Relaxed structures: P63/mmc Nb4AlC3(0001) on Cmcm InPO4(112)

12 cells of Nb4AlC3(0001) on 2 of InPO4(112), with [1-210] along [1-10]; the film is strained by +4.3% and +0.1% in the plane and −1.6% along its normal. The learned potential PET-MAD placed the film on the substrate, for up to three pairs of terminations. DFT then relaxed up to 6 Å on each side of the interface, with the rest of the substrate held and the rest of the film rigid, and the same atoms of each slab alone.

The interface (12 Al, 36 C, 28 In, 48 Nb, 112 O and 28 P atoms), relaxed in r2SCAN+rVV10:
264
Lattice="-9.5663 0 0 3.6287 -11.1517 0 0 0 43.2" pbc="T T F"
O -6.895 -5.247 6.826
O -2.112 -5.247 6.826
O -5.147 -3.308 6.775
O -0.363 -3.308 6.775
O -2.489 -8.832 7.379
O 2.294 -8.832 7.379
O -5.228 -0.039 7.415
O -0.445 -0.039 7.415
P -6.338 -3.95 7.508
P -1.555 -3.95 7.508
O -7.332 -2.8 7.685
O -2.549 -2.8 7.685
In -4.27 -1.773 7.913
In 0.513 -1.773 7.913
In -6.694 -6.963 7.986
In -1.911 -6.963 7.986
P -2.344 -10.122 8.253
P 2.439 -10.122 8.253
O -3.726 -10.692 8.638
O 1.057 -10.692 8.638
O -4.808 -7.275 8.82
O -0.025 -7.275 8.82
O -5.812 -4.461 8.861
O -1.029 -4.461 8.861
O -6.387 -9.691 9.524
O -1.604 -9.691 9.524
O -2.74 -6.623 9.925
O 2.043 -6.623 9.925
O -9.086 -1.322 10.026
O -4.303 -1.322 10.026
P -4.233 -7.034 10.221
P 0.55 -7.034 10.221
O -8.254 -3.622 10.302
O -3.471 -3.622 10.302
In -4.735 -10.408 10.523
In 0.048 -10.408 10.523
In -6.583 -4.807 10.728
In -1.8 -4.807 10.728
P -4.173 -2.518 11.047
P 0.61 -2.518 11.047
O -4.25 -8.32 11.09
O 0.533 -8.32 11.09
O -4.847 -5.942 11.059
O -0.064 -5.942 11.059
O -5.618 -2.959 11.421
O -0.835 -2.959 11.421
O -3.089 -10.986 11.644
O 1.695 -10.986 11.644
O -8.293 -2.02 12.31
O -3.51 -2.02 12.31
O -5.754 -10.097 12.601
O -0.971 -10.097 12.601
O -7.178 -4.729 12.76
O -2.395 -4.729 12.76
P -2.434 -10.534 12.936
P 2.349 -10.534 12.936
O -6.479 -7.103 12.954
O -1.695 -7.103 12.954
In -4.783 -8.252 13.324
In 0 -8.252 13.324
In -6.598 -2.676 13.324
In -1.814 -2.676 13.324
O -3.088 -9.402 13.694
O 1.695 -9.402 13.694
P -7.132 -5.97 13.711
P -2.349 -5.97 13.711
O -6.017 -0.623 13.887
O -1.234 -0.623 13.887
O -3.813 -6.407 14.046
O 0.971 -6.407 14.046
O -4.902 -3.332 14.337
O -0.119 -3.332 14.337
O -6.479 -5.533 15.002
O -1.695 -5.533 15.002
O -7.568 -2.458 15.293
O -2.785 -2.458 15.293
O -5.363 -8.242 15.452
O -0.58 -8.242 15.452
O -4.664 -10.616 15.646
O 0.119 -10.616 15.646
P -4.249 -2.895 15.628
P 0.534 -2.895 15.628
In -4.783 -6.189 16.016
In 0 -6.189 16.016
In -6.598 -0.613 16.016
In -1.814 -0.613 16.016
P -5.318 -9.483 16.403
P -0.535 -9.483 16.403
O -4.902 -1.763 16.386
O -0.119 -1.763 16.386
O -4.203 -4.136 16.579
O 0.58 -4.136 16.579
O -1.998 -9.92 16.738
O 2.785 -9.92 16.738
O -3.088 -6.845 17.029
O 1.695 -6.845 17.029
O -4.664 -9.046 17.694
O 0.119 -9.046 17.694
O -5.754 -5.971 17.985
O -0.971 -5.971 17.985
O -7.178 -0.603 18.144
O -2.395 -0.603 18.144
P -7.217 -6.408 18.32
P -2.434 -6.408 18.32
O -6.479 -2.977 18.338
O -1.695 -2.977 18.338
In -2.969 -9.702 18.708
In 1.814 -9.702 18.708
In -4.783 -4.126 18.708
In 0 -4.126 18.708
O -3.088 -5.275 19.078
O 1.695 -5.275 19.078
P -7.132 -1.844 19.095
P -2.349 -1.844 19.095
O -2.389 -7.649 19.271
O 2.395 -7.649 19.271
O -8.596 -2.281 19.43
O -3.813 -2.281 19.43
O -6.057 -10.358 19.721
O -1.273 -10.358 19.721
O -6.525 -1.451 20.434
O -1.7 -1.417 20.395
O 0.841 -9.41 20.633
O -3.999 -9.435 20.688
O -0.586 -4.025 20.822
O -0.019 -6.428 20.92
O -5.307 -4.039 20.86
P -5.452 -9.915 21.046
P -0.605 -9.884 21.007
O -4.796 -6.47 21.033
In -3.005 -7.566 21.307
In 1.778 -7.489 21.287
In -4.723 -1.985 21.409
In 0.068 -2.012 21.393
O -1.277 -8.738 21.726
P -0.682 -5.325 21.725
O -6.193 -8.83 21.811
P -5.412 -5.304 21.788
O -0.493 -11.133 21.953
O -2.162 -5.725 22.02
O -6.919 -5.629 22.027
O -9.023 -0.007 22.02
O -3.133 -2.86 22.495
O -0.102 -4.942 23.055
O -4.833 -4.97 23.155
O -7.756 -2.972 23.201
O -0.954 -1.853 23.22
O -3.595 -7.75 23.331
O 1.159 -7.362 23.281
O -2.728 -10.116 23.418
O -5.648 -1.641 23.364
O 1.219 -9.857 23.724
P -2.291 -2.49 23.687
P -3.437 -9.032 24.148
In 1.659 -5.208 24.116
P -6.849 -2.202 24.135
In -0.914 -11.008 24.227
In -3.131 -5.659 24.232
In 3.154 -11.042 24.264
P 1.23 -8.457 24.32
O -1.981 -3.701 24.581
O -2.988 -1.45 24.591
O -4.799 -9.485 24.699
O -7.573 -1.094 24.962
O 2.501 -8.249 25.183
O 0.006 -8.239 25.261
O -6.246 -3.06 25.336
O -2.709 -8.638 25.512
Nb -1.413 -3.989 26.721
Nb -1.108 -9.57 26.81
Nb -6.099 -6.875 26.809
Nb -2.922 -6.768 26.843
Nb -7.731 -4.101 26.828
Nb -4.621 -4.076 26.818
Nb -6.309 -1.184 26.829
Nb -3.046 -1.232 26.796
Nb 0.2 -1.215 26.816
Nb 2.156 -9.576 26.933
Nb -4.393 -9.526 26.861
Nb 0.277 -6.782 26.879
C 0.532 -10.555 27.926
C -2.745 -10.473 27.922
C -6.128 -4.986 27.942
C -2.928 -4.894 27.926
C 0.192 -4.912 27.934
C -7.803 -2.197 27.944
C -1.429 -2.162 27.874
C -4.639 -2.145 27.87
C -5.886 -10.558 28.01
C -4.457 -7.732 27.981
C -1.254 -7.685 27.97
C 1.92 -7.697 27.989
Nb -2.792 -8.671 29.241
Nb 0.376 -8.69 29.23
Nb -4.51 -5.868 29.226
Nb 1.872 -5.873 29.247
Nb -1.343 -5.824 29.221
Nb -6.196 -3.07 29.226
Nb -3.019 -3.092 29.208
Nb 0.159 -3.088 29.193
Nb -7.908 -0.296 29.232
Nb -4.716 -0.288 29.2
Nb -1.539 -0.342 29.237
Nb -6 -8.661 29.275
C -4.361 -9.595 30.572
C -1.179 -9.598 30.556
C 2.007 -9.603 30.573
C -6.072 -6.801 30.568
C -2.884 -6.798 30.571
C 0.299 -6.796 30.565
C -7.774 -4.006 30.557
C -4.578 -4.01 30.556
C -1.398 -4.003 30.556
C -6.277 -1.232 30.558
C -3.101 -1.238 30.565
C 0.097 -1.236 30.569
Nb -5.927 -10.524 31.867
Nb -2.738 -10.524 31.867
Nb 0.451 -10.524 31.867
Nb -4.442 -7.736 31.867
Nb -1.253 -7.736 31.867
Nb 1.935 -7.736 31.867
Nb -6.147 -4.948 31.867
Nb -2.958 -4.948 31.867
Nb 0.231 -4.948 31.867
Nb -7.851 -2.16 31.867
Nb -4.662 -2.16 31.867
Nb -1.473 -2.16 31.867
C -6.008 -8.669 33.156
C -2.819 -8.669 33.156
C 0.37 -8.669 33.156
C -4.523 -5.881 33.156
C -1.334 -5.881 33.156
C 1.854 -5.881 33.156
C -6.228 -3.093 33.156
C -3.039 -3.093 33.156
C 0.15 -3.093 33.156
C -7.932 -0.305 33.156
C -4.743 -0.305 33.156
C -1.554 -0.305 33.156
Nb -4.382 -9.599 34.302
Nb -1.193 -9.599 34.302
Nb 1.996 -9.599 34.302
Nb -6.086 -6.811 34.302
Nb -2.898 -6.811 34.302
Nb 0.291 -6.811 34.302
Nb -7.791 -4.023 34.302
Nb -4.602 -4.023 34.302
Nb -1.413 -4.023 34.302
Nb -6.306 -1.235 34.302
Nb -3.118 -1.235 34.302
Nb 0.071 -1.235 34.302
Al -5.952 -10.529 36.481
Al -2.763 -10.529 36.481
Al 0.425 -10.529 36.481
Al -4.468 -7.741 36.481
Al -1.279 -7.741 36.481
Al 1.91 -7.741 36.481
Al -6.172 -4.953 36.481
Al -2.983 -4.953 36.481
Al 0.205 -4.953 36.481
Al -7.877 -2.165 36.481
Al -4.688 -2.165 36.481
Al -1.499 -2.165 36.481

The strained slab of P63/mmc Nb4AlC3(0001) alone (12 Al, 36 C and 48 Nb atoms), relaxed in r2SCAN+rVV10:
96
Lattice="-9.5663 0 0 3.6287 -11.1517 0 0 0 23.04" pbc="T T F"
Nb -4.333 -9.559 6.694
Nb -1.144 -9.559 6.694
Nb 2.045 -9.559 6.694
Nb -6.037 -6.771 6.694
Nb -2.849 -6.771 6.694
Nb 0.34 -6.771 6.694
Nb -7.742 -3.983 6.694
Nb -4.553 -3.983 6.694
Nb -1.364 -3.983 6.694
Nb -6.257 -1.195 6.694
Nb -3.068 -1.195 6.694
Nb 0.12 -1.195 6.694
C -5.902 -10.493 7.784
C -2.713 -10.493 7.784
C 0.476 -10.493 7.784
C -4.417 -7.705 7.784
C -1.228 -7.705 7.784
C 1.96 -7.705 7.784
C -6.122 -4.917 7.784
C -2.933 -4.917 7.784
C 0.256 -4.917 7.784
C -7.826 -2.129 7.784
C -4.637 -2.129 7.784
C -1.448 -2.129 7.784
Nb -5.987 -8.639 9.1
Nb -2.798 -8.639 9.1
Nb 0.391 -8.639 9.1
Nb -4.502 -5.851 9.1
Nb -1.314 -5.851 9.1
Nb 1.875 -5.851 9.1
Nb -6.207 -3.063 9.1
Nb -3.018 -3.063 9.1
Nb 0.171 -3.063 9.1
Nb -7.911 -0.276 9.1
Nb -4.722 -0.275 9.1
Nb -1.534 -0.275 9.1
C -4.363 -9.568 10.429
C -1.174 -9.568 10.429
C 2.015 -9.568 10.429
C -6.067 -6.78 10.429
C -2.878 -6.78 10.429
C 0.311 -6.78 10.429
C -7.771 -3.993 10.429
C -4.582 -3.993 10.429
C -1.394 -3.993 10.429
C -6.287 -1.205 10.429
C -3.098 -1.205 10.429
C 0.091 -1.205 10.429
Nb -5.93 -10.501 11.727
Nb -2.741 -10.501 11.727
Nb 0.448 -10.501 11.727
Nb -4.445 -7.713 11.727
Nb -1.257 -7.713 11.727
Nb 1.932 -7.713 11.727
Nb -6.15 -4.925 11.727
Nb -2.961 -4.925 11.727
Nb 0.228 -4.925 11.727
Nb -7.854 -2.137 11.727
Nb -4.665 -2.137 11.727
Nb -1.477 -2.137 11.727
C -6.011 -8.645 13.015
C -2.822 -8.645 13.015
C 0.367 -8.645 13.015
C -4.526 -5.857 13.015
C -1.338 -5.857 13.015
C 1.851 -5.857 13.015
C -6.231 -3.069 13.015
C -3.042 -3.069 13.015
C 0.147 -3.069 13.015
C -7.935 -0.281 13.015
C -4.746 -0.281 13.015
C -1.558 -0.281 13.015
Nb -4.385 -9.575 14.161
Nb -1.196 -9.575 14.161
Nb 1.992 -9.575 14.161
Nb -6.09 -6.787 14.161
Nb -2.901 -6.787 14.161
Nb 0.288 -6.787 14.161
Nb -7.794 -3.999 14.161
Nb -4.605 -3.999 14.161
Nb -1.416 -3.999 14.161
Nb -6.309 -1.212 14.161
Nb -3.121 -1.212 14.161
Nb 0.068 -1.212 14.161
Al -5.955 -10.505 16.34
Al -2.767 -10.505 16.34
Al 0.422 -10.505 16.34
Al -4.471 -7.717 16.34
Al -1.282 -7.717 16.34
Al 1.907 -7.717 16.34
Al -6.175 -4.929 16.34
Al -2.987 -4.929 16.34
Al 0.202 -4.929 16.34
Al -7.88 -2.141 16.34
Al -4.691 -2.141 16.34
Al -1.502 -2.141 16.34

The strained slab of P63/mmc Nb4AlC3(0001) alone (12 Al, 36 C and 48 Nb atoms), relaxed in r2SCAN+rVV10:
96
Lattice="-9.5663 0 0 3.6287 -11.1517 0 0 0 23.04" pbc="T T F"
Al -3.813 -8.716 6.677
Al -0.624 -8.716 6.677
Al 2.565 -8.716 6.677
Al -5.517 -5.928 6.677
Al -2.328 -5.928 6.677
Al 0.86 -5.928 6.677
Al -7.221 -3.14 6.677
Al -4.033 -3.14 6.677
Al -0.844 -3.14 6.677
Al -8.926 -0.352 6.677
Al -5.737 -0.352 6.677
Al -2.548 -0.352 6.677
Nb -5.393 -9.645 8.857
Nb -2.204 -9.645 8.857
Nb 0.984 -9.645 8.857
Nb -7.098 -6.857 8.857
Nb -3.909 -6.857 8.857
Nb -0.72 -6.857 8.857
Nb -5.613 -4.069 8.857
Nb -2.425 -4.069 8.857
Nb 0.764 -4.069 8.857
Nb -7.318 -1.281 8.857
Nb -4.129 -1.281 8.857
Nb -0.94 -1.281 8.857
C -3.768 -10.579 10.043
C -0.579 -10.579 10.043
C 2.609 -10.579 10.043
C -5.472 -7.791 10.043
C -2.284 -7.791 10.043
C 0.905 -7.791 10.043
C -7.177 -5.003 10.043
C -3.988 -5.003 10.043
C -0.799 -5.003 10.043
C -5.692 -2.215 10.043
C -2.504 -2.215 10.043
C 0.685 -2.215 10.043
Nb -3.845 -8.725 11.326
Nb -0.656 -8.725 11.326
Nb 2.533 -8.725 11.326
Nb -5.549 -5.937 11.326
Nb -2.36 -5.937 11.326
Nb 0.829 -5.937 11.326
Nb -7.253 -3.149 11.326
Nb -4.064 -3.149 11.326
Nb -0.876 -3.149 11.326
Nb -8.958 -0.361 11.326
Nb -5.769 -0.361 11.326
Nb -2.58 -0.361 11.326
C -5.412 -9.656 12.636
C -2.223 -9.656 12.636
C 0.966 -9.656 12.636
C -7.116 -6.868 12.636
C -3.928 -6.868 12.636
C -0.739 -6.868 12.636
C -5.632 -4.08 12.636
C -2.443 -4.08 12.636
C 0.746 -4.08 12.636
C -7.336 -1.292 12.636
C -4.148 -1.292 12.636
C -0.959 -1.292 12.636
Nb -3.795 -10.592 13.915
Nb -0.606 -10.592 13.915
Nb 2.583 -10.592 13.915
Nb -5.499 -7.804 13.915
Nb -2.311 -7.804 13.915
Nb 0.878 -7.804 13.915
Nb -7.204 -5.016 13.915
Nb -4.015 -5.016 13.915
Nb -0.826 -5.016 13.915
Nb -5.719 -2.229 13.915
Nb -2.531 -2.229 13.915
Nb 0.658 -2.229 13.915
C -3.873 -8.734 15.258
C -0.685 -8.734 15.258
C 2.504 -8.734 15.258
C -5.578 -5.946 15.258
C -2.389 -5.946 15.258
C 0.8 -5.946 15.258
C -7.282 -3.158 15.258
C -4.093 -3.158 15.258
C -0.905 -3.158 15.258
C -8.986 -0.37 15.258
C -5.798 -0.37 15.258
C -2.609 -0.37 15.258
Nb -5.438 -9.667 16.341
Nb -2.249 -9.667 16.341
Nb 0.94 -9.667 16.341
Nb -7.142 -6.879 16.341
Nb -3.954 -6.879 16.341
Nb -0.765 -6.879 16.341
Nb -5.658 -4.091 16.341
Nb -2.469 -4.091 16.341
Nb 0.719 -4.091 16.341
Nb -7.362 -1.304 16.341
Nb -4.174 -1.304 16.341
Nb -0.985 -1.304 16.341
